Relaxed surfaces of Li3NiSb4O12 (P1)

Miller indices refer to the conventional cell with roughly a = 5.2 Å, b = 5.6 Å, c = 7.7 Å, alpha = 94.8°, beta = 90.0°, gamma = 90.1°. A slab's termination, or an adsorbate's site, needn't be the most stable one. Unless it was free, the lattice is the bulk crystal's, which may come from another functional.

A (-121) slab (30 Li, 10 Ni, 120 O and 40 Sb atoms), relaxed in r2SCAN with the first 66 atoms held:
200
Lattice="9.1511 0 0 1.7231 20.729 0 0 0 25.282" pbc="T T F"
Sb 9.126 0.069 10.573
O 6.934 3.224 10.584
Sb 5.412 10.434 10.573
O 3.22 13.589 10.584
O 9.247 4.765 10.662
O 7.356 9.954 10.695
O 5.533 15.129 10.662
O 3.642 20.319 10.695
O 4.59 1.359 10.795
O 2.75 6.624 10.783
O 10.028 11.723 10.795
O 8.187 16.988 10.783
Li 2.151 9.838 11.327
Li 7.588 20.202 11.327
Li 3.957 4.718 11.361
Li 9.394 15.083 11.361
Sb 1.23 3.441 11.661
Sb 8.457 8.66 11.71
Sb 6.667 13.806 11.661
Sb 4.743 19.025 11.71
O 9.719 7.108 12.377
Li 5.209 8.087 12.449
O 6.005 17.473 12.377
Li 10.646 18.451 12.449
O 8.929 0.012 12.536
O 2.38 1.982 12.454
O 7.06 5.15 12.523
O 5.215 10.376 12.536
O 7.817 12.347 12.454
O 3.346 15.515 12.523
Ni 7.005 3.04 12.603
Ni 3.291 13.405 12.603
O 4.939 3.52 12.68
O 3.016 8.731 12.711
O 1.225 13.885 12.68
O 8.454 19.096 12.711
Sb 4.3 1.632 12.776
O 2.183 4.8 12.762
Sb 2.496 6.815 12.834
O 9.455 9.971 12.845
Sb 9.737 11.996 12.776
O 7.62 15.165 12.762
Sb 7.933 17.18 12.834
O 5.741 20.335 12.845
O 6.331 1.146 12.922
O 2.617 11.511 12.922
O 8.985 3.005 13.043
O 4.44 6.336 12.955
O 5.271 13.37 13.043
O 9.877 16.7 12.955
O 7.112 8.105 13.055
O 3.398 18.47 13.055
Li 1.041 1.1 13.621
Li 8.386 6.22 13.587
Li 6.478 11.464 13.621
Li 4.672 16.584 13.587
Sb 3.751 10.187 13.921
Sb 9.188 20.552 13.921
Sb 5.541 5.042 13.971
Sb 1.827 15.407 13.971
O 6.803 3.49 14.638
O 3.089 13.854 14.638
Li 2.293 4.469 14.71
O 4.901 8.728 14.714
Li 7.73 14.833 14.71
O 10.338 19.093 14.714
Sb 1.594 0.422 7.264
Sb 8.972 5.396 7.311
Sb 7.031 10.787 7.264
Sb 5.258 15.76 7.311
O 1.014 3.876 7.843
O 6.451 14.241 7.842
O 8.034 9.312 7.949
O 4.32 19.676 7.948
Li 5.581 5.193 8.003
Li 1.867 15.557 8.003
O 7.37 1.988 8.106
O 5.586 7.12 8.093
Sb 0.967 8.844 8.075
O 3.656 12.353 8.106
O 1.872 17.485 8.093
Sb 6.404 19.209 8.075
O 3.372 5.533 8.157
Ni 3.605 10.353 8.245
O 8.809 15.897 8.157
Ni 9.042 20.718 8.245
O 5.312 0.408 8.315
O 2.604 1.775 8.311
O 1.597 10.772 8.314
O 8.041 12.14 8.311
O 0.645 6.696 8.436
O 6.082 17.061 8.436
O 4.807 3.322 8.454
Sb 2.876 3.72 8.491
O 3.043 8.453 8.523
O 10.245 13.687 8.454
Sb 8.313 14.084 8.491
O 8.48 18.818 8.523
O 7.524 4.934 8.574
O 5.595 10.346 8.562
O 3.81 15.298 8.574
O 1.881 20.711 8.562
Li 8.692 2.946 9.042
Li 6.842 8.185 8.984
Li 4.978 13.31 9.042
Li 3.128 18.549 8.984
Sb 5.922 1.955 9.38
Sb 4.183 7.104 9.356
Sb 2.208 12.32 9.38
Sb 9.62 17.469 9.356
O 7.202 0.409 10.222
Li 2.733 1.271 10.237
O 9.872 8.747 10.229
O 3.488 10.774 10.222
Li 8.17 11.636 10.237
O 6.158 19.112 10.229
O 5.291 5.566 10.272
O 1.577 15.931 10.272
O 0.545 1.985 10.446
O 2.718 3.653 10.382
Ni 0.764 6.673 10.373
O 5.982 12.35 10.446
O 8.155 14.017 10.382
Ni 6.201 17.038 10.373
Sb 7.194 5.228 10.531
O 7.823 7.111 10.48
O 5.107 8.454 10.543
Sb 3.48 15.593 10.531
O 4.109 17.475 10.48
O 10.544 18.819 10.543
O 4.072 1.534 14.726
O 9.509 11.899 14.726
O 2.22 6.751 14.758
Ni 9.464 9.815 14.828
O 7.657 17.115 14.758
Ni 5.75 20.18 14.828
O 9.318 5.069 14.943
O 7.445 10.257 14.852
O 5.604 15.434 14.943
O 3.731 20.621 14.852
O 8.414 1.18 14.952
O 8.822 7.871 15.043
Sb 6.846 8.415 15.008
O 4.699 11.545 14.952
O 5.108 18.236 15.043
Sb 3.132 18.78 15.008
Sb 8.738 3.175 15.145
O 6.484 6.357 15.06
Sb 5.024 13.539 15.145
O 2.77 16.722 15.06
O 1.558 2.699 15.153
O 4.108 4.577 15.154
O 2.287 9.863 15.186
O 6.995 13.063 15.153
O 9.545 14.942 15.154
O 7.724 20.228 15.186
Sb 0.78 6.634 16.189
Sb 6.217 16.998 16.189
Sb 2.666 1.497 16.277
Sb 8.103 11.862 16.277
Li 4.565 8.269 16.699
Li 10.002 18.633 16.699
O 9.26 10.246 16.77
O 5.546 20.611 16.77
O 6.662 8.147 16.917
O 2.948 18.511 16.917
O 8.458 2.985 17.004
O 4.744 13.349 17.004
Sb 3.966 4.769 17.076
O 2.018 5.241 17.077
Ni 6.492 6.261 17.14
Sb 9.403 15.134 17.076
O 7.455 15.606 17.077
Ni 2.778 16.626 17.14
Sb 2.141 9.974 17.203
Sb 7.578 20.338 17.203
Li 8.734 0.941 17.281
O 4.656 6.56 17.34
O 1.555 8.06 17.31
Li 5.02 11.305 17.281
O 10.093 16.924 17.339
O 6.992 18.425 17.31
O 3.488 2.933 17.37
O 8.445 6.078 17.375
O 8.925 13.297 17.37
O 4.731 16.443 17.375
O 1.441 0.85 17.527
Li 6.618 2.786 17.532
O 5.897 4.513 17.478
O 3.969 9.709 17.506
O 6.878 11.214 17.527
Li 2.904 13.15 17.532
O 2.183 14.877 17.478
O 9.406 20.074 17.506
Li 7.643 9.536 17.839
Li 3.929 19.901 17.839
Li 9.291 4.404 17.864
Li 5.577 14.768 17.864
O 5.772 1.254 18.047
O 2.058 11.619 18.047

A (10-2) slab (24 Li, 8 Ni, 96 O and 32 Sb atoms), relaxed in r2SCAN with the first 60 atoms held:
160
Lattice="11.0236 0 0 4.8465 12.7818 0 0 0 25.9867" pbc="T T F"
Sb 2.695 3.148 10.82
Sb 8.207 3.148 10.82
Sb 7.883 9.582 10.844
Sb 13.395 9.582 10.844
O 1.089 1.975 10.925
O 6.6 1.975 10.925
Li 2.412 0.144 11.052
Li 7.924 0.144 11.052
Ni 7.42 6.574 11.113
Ni 12.932 6.574 11.113
O 3.829 1.527 11.247
O 9.341 1.527 11.247
O 5.067 12.18 11.237
O 10.579 12.18 11.237
O 4.172 9.128 11.641
O 9.684 9.128 11.641
O 7.811 11.235 11.928
O 13.323 11.235 11.928
O 6.936 8.377 12.122
O 12.448 8.377 12.122
Sb 5.421 1.06 12.317
Sb 10.932 1.06 12.317
O 3.454 6.312 12.4
O 8.966 6.312 12.4
Sb 5.057 7.508 12.364
Sb 10.568 7.508 12.364
Li 4.907 4.414 12.528
Li 10.419 4.414 12.528
Li 4.543 10.841 12.597
Li 10.055 10.841 12.597
O 6.292 5.852 12.746
O 11.804 5.852 12.746
O 2.682 3.666 12.76
O 8.194 3.666 12.76
O 1.718 0.606 13.226
O 7.23 0.606 13.226
O 5.491 2.721 13.434
O 11.002 2.721 13.434
O 9.317 12.737 13.671
O 14.829 12.737 13.671
Sb 2.381 5.405 13.887
Sb 7.893 5.405 13.887
Sb 7.551 11.753 13.863
Sb 13.063 11.753 13.863
O 5.945 10.58 13.968
O 11.456 10.58 13.968
Li 7.268 8.749 14.095
Li 12.78 8.749 14.095
Ni 1.918 2.398 14.156
Ni 7.43 2.398 14.156
O 5.077 8.004 14.281
O 10.589 8.004 14.281
O 8.685 10.132 14.29
O 14.197 10.132 14.29
O 4.182 4.952 14.684
O 9.694 4.952 14.684
O 7.821 7.058 14.971
O 13.333 7.058 14.971
O 6.946 4.201 15.166
O 12.457 4.201 15.166
O 7.328 8.518 6.797
O 12.84 8.517 6.797
Ni 5.689 9.282 7.016
Ni 11.201 9.281 7.016
O 5.339 10.986 7.464
O 10.851 10.987 7.464
O 4.47 8.108 7.77
O 9.981 8.108 7.77
Sb 8.245 7.31 7.949
Sb 13.757 7.31 7.949
Sb 3.031 0.817 7.953
Sb 8.543 0.817 7.953
Li 2.161 4.21 8.036
Li 7.673 4.21 8.036
O 6.671 6.133 8.034
O 12.183 6.133 8.034
O 5.806 3.584 8.261
O 11.318 3.584 8.261
O 3.696 5.597 8.272
O 9.207 5.597 8.272
O 4.786 0.413 8.741
O 10.298 0.413 8.741
O 2.936 2.563 8.926
O 8.448 2.563 8.926
Sb 5.386 5.144 9.206
Sb 10.898 5.144 9.206
Sb 5.136 11.568 9.291
Sb 10.647 11.568 9.291
O 6.837 12.613 9.257
O 12.348 12.613 9.257
Li 5.361 2.169 9.364
Li 10.873 2.169 9.364
O 9.031 10.442 9.514
O 14.543 10.442 9.514
Li 4.872 8.593 9.58
Li 10.385 8.593 9.58
O 8.163 7.856 9.838
O 13.675 7.856 9.838
O 6.223 9.953 9.906
O 11.735 9.953 9.906
O 7.179 4.762 10.334
O 12.69 4.762 10.334
O 5.447 6.855 10.476
O 10.959 6.855 10.476
O 4.397 4.18 10.699
O 9.909 4.18 10.699
Sb 4.783 9.671 15.346
Sb 10.295 9.671 15.346
O 3.5 2.119 15.421
O 9.012 2.119 15.421
Sb 5.063 3.324 15.373
Sb 10.575 3.324 15.373
Li 4.861 0.303 15.493
Li 10.373 0.303 15.493
Li 4.486 6.72 15.568
Li 9.998 6.72 15.568
O 0.754 1.705 15.754
O 6.266 1.705 15.754
O 7.513 12.317 15.807
O 13.025 12.316 15.807
O 6.557 9.231 16.28
O 12.069 9.231 16.28
O 4.78 11.384 16.321
O 10.292 11.384 16.321
O 3.83 8.576 16.645
O 9.342 8.576 16.645
O 5.919 6.451 16.903
O 11.431 6.451 16.903
Sb 7.576 7.597 16.931
Sb 13.087 7.597 16.931
Sb 2.317 1.208 16.953
Sb 7.829 1.208 16.953
Li 1.908 4.344 17.08
Li 7.419 4.344 17.08
O 3.165 5.841 17.127
O 8.677 5.841 17.127
O 5.139 3.853 17.301
O 10.65 3.853 17.301
Ni 6.727 10.946 17.433
Ni 12.239 10.946 17.433
O 4.142 0.76 17.775
O 9.653 0.76 17.775
O 2.431 2.793 17.967
O 7.942 2.793 17.967
O 1.272 0.054 18.137
O 6.784 0.054 18.137
Sb 4.746 5.626 18.221
Sb 10.257 5.626 18.221
Sb 9.824 11.823 18.199
Sb 15.336 11.823 18.199
Li 4.247 2.535 18.41
Li 9.759 2.535 18.41
O 8.248 10.864 18.564
O 13.76 10.864 18.565
O 7.763 7.872 18.755
O 13.275 7.871 18.755
Li 3.595 9.197 18.878
Li 9.106 9.197 18.878
O 5.374 10.404 18.86
O 10.885 10.404 18.86

A (011) slab (18 Li, 6 Ni, 72 O and 24 Sb atoms), relaxed in r2SCAN with the first 44 atoms held:
120
Lattice="9.7252 0 0 0.0069 10.3352 0 0 0 27.0033" pbc="T T F"
Sb 0.108 0.021 11.331
Sb 0.112 5.189 11.331
Sb 4.951 2.6 11.406
Sb 4.955 7.767 11.406
O 5.897 0.91 11.863
O 0.963 3.464 11.862
O 5.9 6.078 11.863
O 0.967 8.631 11.862
O 3.321 1.893 12.338
O 8.149 4.448 12.324
O 3.325 7.06 12.338
O 8.153 9.615 12.324
Li 3.894 0.011 12.55
Li 3.897 5.178 12.55
Ni 8.929 2.601 12.677
Ni 8.933 7.769 12.677
O 0.612 1.056 12.986
O 5.502 3.609 13.01
O 0.615 6.224 12.986
O 5.505 8.777 13.01
Sb 6.687 0.005 13.5
Sb 1.909 2.622 13.518
Sb 6.691 5.173 13.5
Sb 1.912 7.79 13.518
O 7.658 1.702 13.977
O 2.754 4.358 13.966
O 7.662 6.87 13.977
O 2.757 9.525 13.966
O 0.127 3.29 14.426
O 0.131 8.458 14.426
O 5.076 0.726 14.481
O 5.079 5.893 14.481
Li 0.697 0.025 14.707
Li 5.647 2.609 14.723
Li 0.7 5.193 14.707
Li 5.651 7.776 14.723
O 7.24 4.165 15.128
O 7.243 9.332 15.128
O 2.401 1.637 15.187
O 2.405 6.805 15.187
Sb 3.598 0.029 15.597
Sb 3.602 5.197 15.597
Sb 8.441 2.608 15.672
Sb 8.445 7.775 15.672
Sb 1.625 2.555 7.267
Sb 1.629 7.723 7.267
O 2.413 0.826 7.698
O 2.417 5.994 7.698
O 7.091 3.538 7.845
O 7.094 8.705 7.845
O 9.637 1.899 8.062
O 4.474 4.1 8.078
O 9.64 7.067 8.062
O 4.478 9.268 8.079
Li 0.541 0.117 8.546
Ni 5.607 2.693 8.539
Li 0.544 5.284 8.546
Ni 5.611 7.861 8.539
O 6.79 1.279 8.818
O 6.794 6.446 8.818
O 1.887 3.608 8.891
O 1.89 8.775 8.891
Sb 8.17 2.611 9.17
Sb 3.287 5.056 9.225
Sb 8.173 7.778 9.17
Sb 3.29 10.223 9.225
O 4.225 1.668 9.692
O 9.014 4.339 9.728
O 4.228 6.836 9.692
O 9.017 9.506 9.729
O 1.618 0.672 10.247
O 1.622 5.84 10.247
Li 6.785 0.059 10.253
O 6.363 3.344 10.295
Li 6.789 5.227 10.253
O 6.366 8.512 10.295
Li 2.132 2.55 10.508
Li 2.136 7.718 10.508
O 8.732 1.657 10.876
O 3.726 4.127 10.924
O 8.736 6.824 10.876
O 3.73 9.295 10.924
O 9.355 0.924 16.043
O 4.479 3.5 16.015
O 9.358 6.092 16.043
O 4.483 8.668 16.015
O 6.762 1.945 16.52
O 1.935 4.484 16.505
O 6.766 7.113 16.52
O 1.939 9.652 16.505
Li 7.483 0.067 16.753
Li 7.487 5.234 16.753
Ni 2.722 2.612 17
Ni 2.726 7.779 17
O 4.142 1.112 17.12
O 4.146 6.279 17.12
O 9.026 3.682 17.152
O 9.03 8.85 17.152
Sb 0.514 0.075 17.786
Sb 5.378 2.676 17.773
Sb 0.517 5.242 17.786
Sb 5.381 7.843 17.773
O 6.411 4.33 18.074
O 6.414 9.498 18.074
O 1.398 1.725 18.155
O 1.401 6.892 18.155
O 8.559 0.89 18.602
O 3.768 3.272 18.573
O 8.562 6.058 18.602
O 3.771 8.439 18.573
Li 9.529 2.654 18.717
Li 9.533 7.822 18.717
O 0.803 4.172 19.307
O 0.807 9.34 19.307
O 6.056 1.766 19.357
O 6.059 6.933 19.357
Li 2.213 2.984 19.467
Li 2.217 8.152 19.467
Sb 7.074 0.141 19.646
Sb 7.078 5.308 19.646

A (131) slab (24 Li, 8 Ni, 96 O and 32 Sb atoms, net moment 0.8 μB), relaxed in r2SCAN with the first 67 atoms held:
160
Lattice="9.1554 0 0 0.7818 14.1746 0 0 0 28.2621" pbc="T T F"
O 2.955 5.41 11.399
O 0.765 7.075 11.578
O 8.023 4.775 11.71
O 5.694 6.6 11.727
O 7.342 8.938 11.752
Li 6.848 2.809 11.925
Li 2.641 9.909 11.96
Sb 0.401 1.503 12.096
Sb 5.391 8.573 12.064
O 3.43 8.1 12.153
O 4.87 10.506 12.273
O 2.657 12.136 12.361
O 0.686 9.826 12.52
O 7.52 11.728 12.513
O 9.194 14.106 12.593
Li 3.659 0.8 12.742
Sb 2.298 6.64 12.862
Ni 8.752 8.049 12.92
O 5.257 13.149 12.907
Sb 7.271 13.774 12.923
O 5.874 1.479 13.051
O 3.684 3.144 13.23
O 1.786 0.843 13.362
O 8.612 2.669 13.379
O 1.105 5.007 13.404
Li 5.56 5.978 13.612
Li 1.394 13.052 13.577
Sb 8.31 4.642 13.716
Sb 4.101 11.746 13.748
O 6.349 4.169 13.805
O 7.789 6.574 13.925
O 5.576 8.205 14.013
O 3.605 5.895 14.172
O 1.284 7.797 14.165
O 2.958 10.174 14.245
Li 7.359 11.044 14.394
Sb 5.217 2.709 14.514
Ni 2.516 4.118 14.572
O 8.176 9.218 14.559
Sb 1.034 9.843 14.575
O 9.575 11.722 14.703
O 7.384 13.387 14.882
O 5.487 11.087 15.014
O 3.158 12.912 15.031
O 4.024 1.076 15.056
Li 4.312 9.121 15.229
Li 8.479 2.047 15.264
Sb 2.074 0.71 15.368
Sb 7.02 7.815 15.4
O 0.112 0.238 15.457
O 1.553 2.643 15.577
O 8.495 4.273 15.665
O 6.524 1.964 15.824
O 4.203 3.865 15.817
O 5.877 6.243 15.897
Li 1.123 7.112 16.046
Ni 5.434 0.187 16.224
O 1.939 5.286 16.211
Sb 3.953 5.911 16.227
Sb 8.917 12.952 16.166
O 3.338 7.791 16.355
O 1.148 9.456 16.534
O 8.406 7.156 16.666
O 6.077 8.981 16.683
O 7.725 11.319 16.708
Li 7.231 5.189 16.881
Li 3.024 12.29 16.916
Sb 0.775 13.352 7.297
O 2.373 9.514 7.519
O 8.873 11.792 7.602
Sb 6.738 11.328 7.952
Li 4.078 12.776 7.97
Li 0.861 10.361 8.135
O 4.737 10.858 8.202
O 6.163 13.195 8.162
O 3.281 0.732 8.335
O 0.489 2.373 8.299
Ni 0.502 4.212 8.465
O 2.209 12.705 8.494
O 8.05 0.184 8.605
Li 4.932 3.747 8.573
O 5.902 1.884 8.844
Sb 3.583 9.467 8.936
Sb 7.833 2.081 8.985
O 7.733 4.042 8.992
O 5.305 5.573 9.018
O 1.256 5.615 9.191
O 3.213 3.552 9.345
Sb 4.734 0.361 9.498
Ni 2.146 1.816 9.511
Li 3.442 5.991 9.483
Sb 0.698 7.439 9.598
O 2.675 7.81 9.592
O 7.857 6.857 9.696
Li 7.034 8.557 9.687
O 9.119 9.369 9.72
O 7.028 11.068 9.954
O 5.152 8.856 10.065
O 2.706 10.591 10.248
O 4.382 12.921 10.22
Sb 6.609 5.462 10.369
Sb 2.446 12.53 10.441
Li 8.77 13.73 10.404
O 1.137 0.288 10.649
O 9.648 12.096 10.635
O 3.839 1.497 10.939
O 8.027 1.82 10.865
O 6.859 13.805 10.894
O 5.54 3.849 11.101
Li 0.807 4.799 11.124
Sb 3.616 3.519 11.223
Sb 8.541 10.589 11.171
O 1.515 2.91 11.282
Ni 5.816 11.997 11.25
Sb 0.789 3.886 17.025
Sb 5.725 10.949 17.013
O 3.77 10.482 17.08
O 5.196 12.886 17.163
O 2.321 0.361 17.305
O 1.194 12.447 17.35
O 7.921 14.109 17.431
O 8.808 2.299 17.529
Li 4.275 3.357 17.731
O 4.937 1.344 17.833
Sb 6.895 1.949 17.903
Sb 2.612 9.045 17.87
O 6.321 3.784 18.009
O 2.221 3.143 18.114
O 4.101 5.443 18.077
O 9.095 5.043 18.357
O 1.435 7.395 18.449
Li 1.11 1.257 18.51
Sb 8.653 7.016 18.578
O 6.809 6.359 18.7
Ni 8.131 10.377 18.709
Sb 4.521 14.14 18.745
O 6.15 10.583 18.848
Li 5.804 8.298 19.042
O 3.829 8.315 19.123
O 1.597 10.275 19.098
O 3.296 12.528 19.242
Sb 1.369 12.22 19.257
O 8.018 8.613 19.357
Li 7.515 13.428 19.401
Ni 3.183 6.478 19.56
O 7.166 1.37 19.731
O 8.695 11.935 19.697
Sb 5.87 4.897 19.75
O 1.142 14.114 19.815
O 2.805 1.244 19.911
O 4.524 3.361 19.892
O 5.753 13.39 19.926
Sb 2.605 3.214 20.025
Li 5.116 11.643 20.013
Li 9.107 4.446 20.358
O 2.062 4.99 20.393
O 0.684 2.676 20.481
O 4.775 6.158 20.609
O 7.316 4.319 20.761
Sb 8.632 1.238 21.029

A (21-1) slab (30 Li, 10 Ni, 120 O and 40 Sb atoms), relaxed in r2SCAN with the first 60 atoms held:
200
Lattice="8.963 0 0 -3.0218 21.2158 0 0 0 25.2388" pbc="T T F"
O 7.306 5.102 10.606
O 1.314 15.71 10.606
O -0.169 10.41 10.691
O 3.04 10.373 10.747
O -2.952 20.981 10.747
O 2.802 21.018 10.691
O 1.603 5.004 10.775
O 4.574 15.612 10.775
Li 1.503 2.814 11.334
Li 2.978 8.042 11.291
Li 4.474 13.422 11.334
Li 5.948 18.65 11.291
Sb -0.009 8.648 11.65
Sb 2.962 19.256 11.65
Sb 7.477 3.434 11.662
Sb 1.484 14.041 11.662
O 7.589 1.45 12.347
O 1.596 12.058 12.347
O 0.096 6.767 12.389
O 3.066 17.375 12.389
O 4.306 1.43 12.501
O 5.77 6.659 12.494
Li 6.011 10.118 12.461
O -1.687 12.038 12.501
O -0.222 17.267 12.494
Li 0.018 20.726 12.461
Ni 4.456 4.993 12.554
O 3.073 6.563 12.644
Ni -1.536 15.601 12.554
O 6.044 17.171 12.644
O 1.563 1.356 12.676
O 4.533 11.964 12.676
Sb 0.049 0.086 12.768
O 0.071 3.938 12.776
Sb 1.456 5.389 12.774
O 1.558 9.194 12.782
Sb 3.019 10.693 12.768
O 3.042 14.545 12.776
Sb 4.426 15.997 12.774
O 4.529 19.802 12.782
O 2.831 3.844 12.946
O 4.314 9.144 12.861
O 5.802 14.452 12.946
O -1.678 19.752 12.861
O 6.04 3.808 13.002
O 7.574 9.047 13.03
O 0.048 14.415 13.002
O 1.582 19.655 13.03
Li 5.978 1.477 13.546
Li -0.014 12.085 13.546
Li 7.474 6.856 13.589
Li 1.482 17.464 13.589
Sb 2.991 2.082 13.905
Sb 4.485 7.476 13.917
Sb 5.962 12.69 13.905
Sb -1.508 18.084 13.917
O 3.096 0.201 14.644
O 4.596 5.493 14.602
O 6.066 10.809 14.644
O -1.396 16.1 14.602
Sb 7.462 5.979 7.222
Sb 1.469 16.587 7.222
Sb 5.997 0.491 7.296
Sb 0.005 11.099 7.296
O 0.065 9.144 7.803
O 3.036 19.752 7.803
O 7.461 4.197 7.867
O 1.468 14.805 7.867
Li 3.105 2.252 8.068
Sb 0.043 2.645 8.056
O 4.254 3.925 8.094
O 2.984 9.036 8.115
O 5.628 9.195 8.068
Li 6.075 12.86 8.068
Sb 3.013 13.253 8.056
O -1.738 14.533 8.094
O 5.954 19.644 8.115
O -0.365 19.803 8.068
Ni 4.443 7.623 8.182
Ni -1.55 18.231 8.182
O 1.546 3.909 8.277
O 0.094 6.502 8.297
O 4.516 14.517 8.277
O 3.064 17.11 8.297
O 7.453 0.987 8.407
O 2.823 6.46 8.406
O 1.46 11.595 8.407
O 5.794 17.068 8.406
O 1.431 1.148 8.527
O 6.04 6.465 8.542
Sb 1.442 7.903 8.452
O 4.401 11.756 8.527
O 0.048 17.073 8.542
Sb 4.413 18.511 8.452
O 4.557 0.927 8.575
O -1.435 11.535 8.575
Li 5.895 3.919 8.942
Li -0.097 14.526 8.942
Li 7.291 9.279 9.01
Li 1.299 19.887 9.01
Sb 3.015 4.6 9.342
Sb 5.985 15.208 9.342
Sb 4.518 10.066 9.377
Sb -1.474 20.674 9.377
O -0.297 2.68 10.197
Li 0.027 5.889 10.17
O 4.567 8.039 10.171
O 2.674 13.288 10.197
Li 2.998 16.497 10.17
O -1.425 18.647 10.171
Ni 7.455 0.983 10.336
O 3.113 2.738 10.253
O 1.333 8.011 10.345
Ni 1.463 11.591 10.336
O 6.083 13.345 10.253
O 4.303 18.619 10.345
O 7.529 7.903 10.427
O 1.536 18.511 10.427
O 6.04 2.529 10.455
Sb 5.993 6.656 10.536
O 0.048 13.137 10.455
Sb 0 17.264 10.536
Sb 4.419 1.341 10.554
O 4.537 5.252 10.561
O 6.034 10.489 10.581
Sb -1.574 11.949 10.554
O -1.455 15.86 10.561
O 0.041 21.097 10.581
O 8.657 0.163 14.687
Li -0.045 3.712 14.692
O 1.287 5.497 14.716
O 2.664 10.771 14.687
Li 2.926 14.32 14.692
O 4.257 16.105 14.716
O 6.024 0.027 14.831
Ni 1.413 9.123 14.789
O 0.032 10.635 14.831
Ni 4.384 19.731 14.789
O 7.59 5.299 14.873
O 6.049 7.938 14.915
O 1.598 15.907 14.873
O 0.057 18.546 14.915
O 7.29 2.566 15.019
O 4.519 2.695 15.018
Sb 6.051 4.138 15.018
Sb 7.411 9.43 15.046
O 1.297 13.173 15.019
O -1.474 13.303 15.018
Sb 0.058 14.746 15.018
Sb 1.419 20.038 15.046
O 1.535 2.596 15.073
O -0.159 7.886 15.09
O 3.081 8.041 15.143
O 4.506 13.204 15.073
O 2.812 18.494 15.09
O 6.052 18.649 15.143
Sb 7.418 0.969 16.181
Sb 0.127 6.221 16.193
Sb 1.426 11.577 16.181
Sb 3.098 16.829 16.193
Li 4.064 5.348 16.788
O 1.471 9.665 16.79
Li -1.929 15.956 16.788
O 4.442 20.273 16.79
O 5.689 4.044 16.919
O 7.124 9.38 16.917
O -0.303 14.652 16.919
O 1.132 19.988 16.917
Sb 1.516 2.772 16.982
O 0.292 4.296 16.97
Sb 4.486 13.38 16.982
O 3.262 14.904 16.97
Ni 4.43 2.599 17.097
Ni -1.562 13.207 17.097
Li 6.273 7.55 17.161
Sb 3.091 8.215 17.166
Li 0.28 18.158 17.161
Sb 6.062 18.823 17.166
O 5.888 1.327 17.343
O -0.058 1.651 17.287
O 3.105 3.871 17.275
O 1.604 6.952 17.29
O -0.105 11.935 17.343
O 2.913 12.259 17.287
O 6.076 14.479 17.275
O 4.575 17.56 17.29
O 2.938 1.487 17.45
O 7.714 6.395 17.449
O 4.48 6.97 17.358
O 5.908 12.095 17.45
O 1.722 17.003 17.449
O -1.513 17.578 17.358
Li 5.549 10.27 17.505
Li -0.444 20.878 17.505
Li 7.369 4.612 17.819
Li -0.321 10.011 17.754
Li 1.377 15.219 17.819
Li 2.65 20.619 17.754
O 3.917 9.613 18.039
O -2.076 20.221 18.039
